Relaxed structures: In0.125Ga0.875As0.1875Sb0.8125/In0.25Al0.1875Ga0.5625As0.125Sb0.875 on GaSb(001)

Each layer is strained to the substrate's lattice, and an alloy is one quasirandom cell.

Bulk In0.25Al0.1875Ga0.5625As0.125Sb0.875, strained in its (001) plane (3 Al, 2 As, 9 Ga, 4 In and 14 Sb atoms), relaxed in r2SCAN+rVV10:
32
Lattice="8.6394 0 0 0 8.6394 0 0 0 12.4426" pbc="T T T"
Ga 0.044 4.432 0.729
Ga 4.278 4.327 0.808
Al 8.583 8.515 0.805
Ga 4.376 8.6 0.883
Sb 6.507 4.415 2.21
As 6.5 8.52 2.225
Sb 2.132 4.337 2.331
Sb 2.152 8.625 2.352
In 6.514 2.071 3.754
Ga 2.133 2.175 3.843
Ga 6.498 6.549 3.765
Ga 2.151 6.47 3.861
Sb 4.331 6.427 5.307
Sb 4.242 2.241 5.396
Sb -0.001 6.494 5.374
Sb 0.085 2.154 5.467
Ga 0.03 4.348 6.94
Ga 4.273 4.374 6.96
Al 0.057 8.619 6.975
In 4.256 8.613 7.007
Sb 6.482 4.348 8.399
Sb 6.576 8.618 8.504
Sb 2.136 4.363 8.594
Sb 2.054 8.607 8.705
In 6.492 2.196 10.132
Al 2.14 2.174 10.172
In 6.589 6.449 10.221
Ga 2.054 6.471 10.25
Sb 4.239 6.479 11.747
Sb 4.259 2.134 11.784
Sb 0.06 2.161 11.807
As 0.09 6.482 11.777

A superlattice of the two layers (4 Al, 8 As, 35 Ga, 9 In and 40 Sb atoms), relaxed in r2SCAN:
96
Lattice="8.6394 0 0 0 8.6394 0 0 0 36.8073" pbc="T T T"
Ga 4.373 4.313 0.744
Ga 8.602 4.325 0.671
In 8.626 8.621 0.713
Ga 4.344 0.011 0.798
Sb 2.131 4.261 2.188
Sb 2.215 0.071 2.331
Sb 6.526 4.324 2.317
Sb 6.44 8.638 2.41
Ga 2.064 2.198 3.853
Ga 6.578 2.182 3.889
In 2.086 6.448 3.913
Ga 6.56 6.461 3.914
As 0.006 2.172 5.306
Sb 4.314 2.184 5.311
As 8.549 6.48 5.395
Sb 4.41 6.468 5.459
Ga 8.622 0.02 6.708
Ga 8.619 4.311 6.707
Ga 4.331 0.056 6.886
Ga 4.331 4.273 6.89
Sb 2.112 0.024 8.325
Sb 2.122 4.308 8.3
Sb 6.512 4.291 8.325
Sb 6.525 0.04 8.352
Ga 2.16 6.469 9.814
Ga 6.48 6.466 9.821
Ga 2.065 2.186 9.887
Ga 6.578 2.187 9.898
As 8.632 2.256 11.273
Sb 0.004 6.389 11.31
Sb 4.333 2.167 11.358
Sb 4.316 6.476 11.39
In 8.616 0.113 12.785
Ga 8.633 4.202 12.798
Ga 4.346 0.024 12.92
Ga 4.327 4.296 12.937
Sb 2.199 0.118 14.424
Sb 2.108 4.198 14.394
Sb 6.533 4.294 14.426
Sb 6.448 0.013 14.512
Ga 6.562 2.177 16.025
In 2.041 6.485 15.983
Ga 6.574 6.454 15.985
Ga 2.068 2.149 16.074
As 8.605 2.134 17.466
Sb 4.343 2.158 17.505
Sb 4.399 6.475 17.495
As 8.529 6.499 17.506
Ga 8.611 4.315 18.773
Al 8.527 8.634 18.87
Ga 4.325 4.325 18.984
Ga 4.43 8.627 19.03
Sb 2.133 0.002 20.396
Sb 2.094 4.321 20.376
Sb 6.531 4.373 20.386
As 6.522 8.566 20.387
Ga 2.126 2.173 21.921
Ga 2.118 6.471 21.905
Ga 6.528 6.556 21.877
In 6.513 2.064 21.953
Sb 4.311 6.423 23.369
Sb 4.208 2.235 23.52
Sb 0.014 6.496 23.491
Sb 0.115 2.152 23.599
Ga 0.041 4.351 25.059
Ga 4.264 4.382 25.06
Al 0.065 8.616 25.093
In 4.241 8.592 25.113
Sb 6.481 4.348 26.505
Sb 6.574 8.615 26.609
Sb 2.138 4.365 26.713
Sb 2.047 8.604 26.828
In 6.501 2.194 28.249
Al 2.134 2.174 28.29
In 6.599 6.447 28.336
Ga 2.043 6.468 28.365
Sb 4.233 6.486 29.838
Sb 4.256 2.122 29.888
Sb 0.066 2.167 29.949
As 0.097 6.467 29.915
Ga 4.272 4.331 31.322
Ga 0.061 4.433 31.353
Al 8.598 8.505 31.378
Ga 4.365 8.589 31.436
Sb 6.46 4.428 32.756
As 6.491 8.497 32.757
Sb 2.199 4.338 32.935
Sb 2.165 8.613 32.95
In 6.474 2.057 34.241
Ga 6.444 6.552 34.327
Ga 2.191 2.165 34.452
Ga 2.212 6.469 34.492
Sb 0.036 2.223 35.917
Sb 8.606 6.409 35.862
Sb 4.316 2.136 36.025
Sb 4.369 6.505 36.028
